Relaxed structures: P63mc ZnS(0001)A [4H polytype] on P-3m1 SrMg2As2(0001)

4 cells of ZnS(0001)A on 3 of SrMg2As2(0001), with [2-1-10] along [1-100]; the film is strained by +0.4% and +0.4% in the plane and −0.2% along its normal. The learned potential PET-MAD placed the film on the substrate, for up to three pairs of terminations. DFT then relaxed up to 6 Å on each side of the interface, with the rest of the substrate held and the rest of the film rigid, and the same atoms of each slab alone.

The interface (18 As, 18 Mg, 32 S, 9 Sr and 32 Zn atoms), relaxed in r2SCAN+rVV10:
109
Lattice="0 7.6245 0 -6.603 -3.8122 0 0 0 60.48" pbc="T T F"
Mg -4.406 -2.538 6.891
Mg -2.205 1.274 6.891
Mg -0.004 5.087 6.891
As -2.204 -1.269 7.478
As -4.405 2.544 7.478
As -0.003 2.544 7.478
Sr -6.602 -3.808 9.488
Sr -4.401 0.004 9.488
Sr -2.2 3.816 9.488
As -4.402 -2.542 11.407
As -2.201 1.271 11.407
As 0 5.083 11.407
Mg -2.201 -1.271 12.214
Mg -4.402 2.541 12.214
Mg 0 2.542 12.214
Mg -4.402 -2.542 14.112
Mg -2.201 1.271 14.112
Mg 0 5.083 14.112
As -2.201 -1.271 14.919
As -4.402 2.541 14.919
As 0 2.542 14.919
Sr -4.402 0 16.857
Sr 0 0 16.857
Sr -2.201 3.812 16.857
As -4.402 -2.542 18.796
As -2.201 1.271 18.796
As 0 5.083 18.796
Mg -2.201 -1.271 19.603
Mg -4.402 2.541 19.603
Mg 0 2.542 19.603
Mg -4.402 -2.542 21.501
Mg -2.201 1.271 21.501
Mg 0 5.083 21.501
As -2.201 -1.27 22.31
As -4.402 2.542 22.308
As 0 2.542 22.309
Sr -4.403 0.015 24.254
Sr -6.591 3.807 24.254
Sr -2.212 3.806 24.254
As -4.403 -2.522 26.246
As -2.186 1.264 26.252
As -0.013 5.076 26.255
Mg -2.202 -1.269 26.827
Mg 0 2.543 26.839
Mg -4.401 2.545 26.961
S -4.389 2.573 29.436
Zn -5.386 0.858 30.798
Zn -2.403 2.568 30.798
Zn -5.375 4.297 30.798
S -6.589 -1.238 31.28
Zn -2.186 -1.237 31.633
S -3.288 0.663 31.883
S -6.593 2.579 31.883
S -3.282 4.484 31.882
Zn -6.588 -1.236 33.766
Zn -3.28 0.661 34.194
Zn -6.598 2.576 34.194
Zn -3.281 4.492 34.193
S -4.454 -1.235 34.841
S -1.051 0.729 34.841
S -1.052 4.425 34.841
S -4.387 2.577 34.895
Zn -4.386 -1.235 37.19
Zn -1.084 0.671 37.19
Zn -4.386 2.577 37.19
Zn -1.084 4.483 37.19
S -6.587 -1.235 37.958
S -3.286 0.671 37.958
S -6.587 2.577 37.958
S -3.286 4.483 37.958
Zn -6.595 -1.236 40.287
Zn -3.293 0.67 40.287
Zn -6.595 2.576 40.287
Zn -3.293 4.482 40.287
S -5.495 -3.142 41.054
S -2.193 -1.236 41.054
S -5.495 0.67 41.054
S -2.193 2.576 41.054
Zn -5.492 -3.14 43.39
Zn -2.191 -1.233 43.39
Zn -5.492 0.673 43.39
Zn -2.191 2.579 43.39
S -6.592 -1.233 44.157
S -3.291 0.673 44.157
S -6.592 2.579 44.157
S -3.291 4.486 44.157
Zn -6.585 -1.234 46.485
Zn -3.283 0.673 46.485
Zn -6.585 2.579 46.485
Zn -3.283 4.485 46.485
S -4.383 -1.233 47.253
S -1.082 0.673 47.253
S -4.383 2.579 47.253
S -1.082 4.485 47.253
Zn -4.378 -1.25 49.588
Zn -1.087 0.675 49.574
Zn -4.377 2.597 49.588
Zn -1.103 4.488 49.589
S -3.287 4.487 50.337
S -6.581 -1.219 50.363
S -3.304 0.673 50.361
S -6.58 2.569 50.362
Zn -2.84 0.677 52.626
Zn -0.212 2.195 52.627
Zn -0.212 6.783 52.627
Zn -3.288 4.49 52.686
S -5.451 -3.135 53.548
S -2.208 -1.262 53.552
S -2.209 2.616 53.552

The strained slab of P63mc ZnS(0001)A [4H polytype] alone (32 S and 32 Zn atoms), relaxed in r2SCAN+rVV10:
64
Lattice="0 7.6245 0 -6.603 -3.8122 0 0 0 38.4" pbc="T T F"
S -4.39 2.586 7.117
Zn -5.354 0.912 8.543
Zn -2.463 2.582 8.553
Zn -5.357 4.253 8.552
S -6.593 -1.233 9.023
Zn -2.189 -1.231 9.423
S -3.288 0.667 9.639
S -6.6 2.578 9.636
S -3.287 4.495 9.639
Zn -6.589 -1.231 11.455
Zn -3.28 0.663 11.948
Zn -3.278 4.502 11.947
Zn -0.001 6.395 11.945
S -4.464 -1.23 12.575
S -1.048 0.743 12.575
S -4.388 2.583 12.634
S -1.048 4.423 12.576
Zn -4.385 -1.23 14.921
Zn -1.084 0.676 14.921
Zn -4.385 2.582 14.921
Zn -1.084 4.488 14.921
S -6.587 -1.23 15.69
S -3.285 0.676 15.69
S -6.587 2.582 15.69
S -3.285 4.488 15.69
Zn -6.595 -1.231 18.018
Zn -3.293 0.675 18.018
Zn -6.595 2.581 18.018
Zn -3.293 4.487 18.018
S -5.495 -3.137 18.785
S -2.193 -1.231 18.785
S -5.495 0.675 18.785
S -2.193 2.581 18.785
Zn -5.492 -3.135 21.121
Zn -2.191 -1.228 21.121
Zn -5.492 0.678 21.121
Zn -2.191 2.584 21.121
S -6.592 -1.228 21.889
S -3.291 0.678 21.889
S -6.592 2.585 21.889
S -3.291 4.491 21.889
Zn -6.584 -1.229 24.216
Zn -3.283 0.677 24.216
Zn -6.584 2.584 24.216
Zn -3.283 4.49 24.216
S -4.383 -1.228 24.984
S -1.082 0.678 24.984
S -4.383 2.584 24.984
S -1.082 4.49 24.984
Zn -4.378 -1.245 27.319
Zn -1.087 0.68 27.305
Zn -4.377 2.602 27.319
Zn -1.103 4.493 27.32
S -6.581 -1.214 28.094
S -3.304 0.678 28.092
S -6.58 2.574 28.093
S -3.286 4.492 28.068
Zn -2.839 0.682 30.357
Zn -0.212 2.2 30.358
Zn -3.288 4.495 30.417
Zn -0.212 6.788 30.358
S -5.45 -3.13 31.279
S -2.208 -1.257 31.283
S -2.208 2.621 31.283

The interface (18 As, 18 Mg, 32 S, 9 Sr and 32 Zn atoms), relaxed in r2SCAN+rVV10:
109
Lattice="0 7.6245 0 -6.603 -3.8122 0 0 0 60.48" pbc="T T F"
Mg -4.406 -2.538 7.233
Mg -2.205 1.274 7.233
Mg -0.004 5.087 7.233
As -2.204 -1.269 7.819
As -4.405 2.544 7.819
As -0.003 2.544 7.819
Sr -6.602 -3.808 9.83
Sr -4.401 0.004 9.83
Sr -2.2 3.816 9.83
As -4.402 -2.542 11.749
As -2.201 1.271 11.749
As 0 5.083 11.749
Mg -2.201 -1.271 12.556
Mg -4.402 2.541 12.556
Mg 0 2.542 12.556
Mg -4.402 -2.542 14.454
Mg -2.201 1.271 14.454
Mg 0 5.083 14.454
As -2.201 -1.271 15.261
As -4.402 2.541 15.261
As 0 2.542 15.261
Sr -4.402 0 17.199
Sr 0 0 17.199
Sr -2.201 3.812 17.199
As -4.402 -2.542 19.138
As -2.201 1.271 19.138
As 0 5.083 19.138
Mg -2.201 -1.271 19.944
Mg -4.402 2.541 19.944
Mg 0 2.542 19.944
Mg -4.402 -2.542 21.843
Mg -2.201 1.271 21.843
Mg 0 5.083 21.843
As -2.184 6.341 22.645
As -6.601 -1.25 22.651
As -4.419 2.534 22.65
Sr -4.348 -0.093 24.523
Sr -6.554 -3.764 24.576
Sr -2.318 3.867 24.616
As -2.188 1.304 26.048
As -4.465 5.025 26.683
Mg -0.131 2.417 27.311
Mg -2.413 -1.022 27.451
Mg -4.236 2.341 27.506
As -0.189 5.077 27.711
S -3.055 0.699 29.11
Zn -0.653 5.048 30.153
Zn -1.342 1.09 30.73
Zn -4.041 -0.551 30.791
S -5.421 -2.472 31.219
Zn -4.197 3.215 31.186
S -1.926 3.232 31.385
S -1.86 -0.973 31.586
S -5.32 1.268 31.561
Zn -5.33 -2.522 33.634
Zn -1.96 3.152 33.736
Zn -1.941 -0.733 33.856
Zn -5.29 1.249 33.861
S -4.178 -0.685 34.543
S -0.887 1.234 34.532
S -4.185 3.202 34.512
S -0.866 4.997 34.619
Zn -4.18 -0.676 36.879
Zn -0.879 1.23 36.879
Zn -4.18 3.136 36.879
Zn -0.879 5.042 36.879
S -6.382 -0.676 37.646
S -3.08 1.23 37.646
S -6.382 3.137 37.646
S -3.08 5.043 37.646
Zn -6.379 -0.673 39.982
Zn -3.078 1.233 39.982
Zn -6.379 3.139 39.982
Zn -3.078 5.045 39.982
S -4.178 -0.673 40.749
S -0.876 1.234 40.749
S -4.178 3.14 40.749
S -0.876 5.046 40.749
Zn -4.17 -0.673 43.077
Zn -0.869 1.233 43.077
Zn -4.17 3.139 43.077
Zn -0.869 5.045 43.077
S -5.27 -2.579 43.845
S -1.969 -0.673 43.845
S -5.27 1.233 43.845
S -1.969 3.139 43.845
Zn -5.273 -2.581 46.181
Zn -1.971 -0.675 46.181
Zn -5.273 1.231 46.181
Zn -1.971 3.137 46.181
S -4.173 -0.675 46.949
S -0.871 1.231 46.949
S -4.173 3.137 46.949
S -0.871 5.043 46.949
Zn -4.171 -0.684 49.275
Zn -0.877 1.234 49.291
Zn -4.171 3.152 49.275
Zn -0.891 5.046 49.275
S -3.078 5.047 50.015
S -6.38 -0.674 50.056
S -3.075 1.234 50.057
S -6.381 3.142 50.056
Zn -6.16 -0.284 52.328
Zn -3.53 1.238 52.328
Zn -6.16 2.753 52.328
Zn -3.083 5.049 52.371
S -4.164 3.179 53.25
S -0.921 5.048 53.247
S -4.162 -0.704 53.251

The strained slab of P63mc ZnS(0001)A [4H polytype] alone (32 S and 32 Zn atoms), relaxed in r2SCAN+rVV10:
64
Lattice="0 7.6245 0 -6.603 -3.8122 0 0 0 38.4" pbc="T T F"
S -6.377 -0.672 7.082
Zn -4.453 -0.673 8.523
Zn -0.737 1.472 8.521
Zn -0.737 4.806 8.522
S -1.976 -0.672 8.996
Zn -4.177 3.14 9.45
S -5.277 -2.58 9.634
S -5.276 1.236 9.633
S -1.978 3.139 9.632
Zn -1.977 -0.673 11.449
Zn -5.298 -2.545 11.946
Zn -5.298 1.2 11.945
Zn -1.937 3.14 11.945
S -4.101 -0.672 12.582
S -0.915 1.167 12.582
S -4.178 3.14 12.642
S -0.915 5.113 12.582
Zn -4.178 -0.672 14.923
Zn -0.877 1.234 14.923
Zn -4.178 3.14 14.923
Zn -0.877 5.046 14.923
S -6.38 -0.672 15.691
S -3.078 1.234 15.691
S -6.38 3.141 15.691
S -3.078 5.047 15.691
Zn -6.377 -0.669 18.026
Zn -3.076 1.237 18.026
Zn -6.377 3.143 18.026
Zn -3.076 5.049 18.026
S -4.176 -0.669 18.794
S -0.875 1.238 18.794
S -4.176 3.144 18.794
S -0.875 5.05 18.794
Zn -4.168 -0.669 21.122
Zn -0.867 1.237 21.122
Zn -4.168 3.143 21.122
Zn -0.867 5.049 21.122
S -5.268 -2.575 21.89
S -1.967 -0.669 21.89
S -5.268 1.237 21.89
S -1.967 3.143 21.89
Zn -5.271 -2.577 24.225
Zn -1.969 -0.671 24.225
Zn -5.271 1.235 24.225
Zn -1.969 3.141 24.225
S -4.171 -0.671 24.994
S -0.869 1.235 24.994
S -4.171 3.141 24.994
S -0.869 5.047 24.994
Zn -4.169 -0.68 27.319
Zn -0.875 1.238 27.335
Zn -4.169 3.156 27.32
Zn -0.889 5.05 27.319
S -6.378 -0.67 28.101
S -3.073 1.238 28.102
S -6.379 3.146 28.101
S -3.076 5.051 28.059
Zn -6.158 -0.28 30.372
Zn -3.528 1.242 30.372
Zn -6.158 2.757 30.372
Zn -3.081 5.053 30.416
S -4.16 -0.7 31.296
S -4.162 3.183 31.294
S -0.919 5.052 31.291
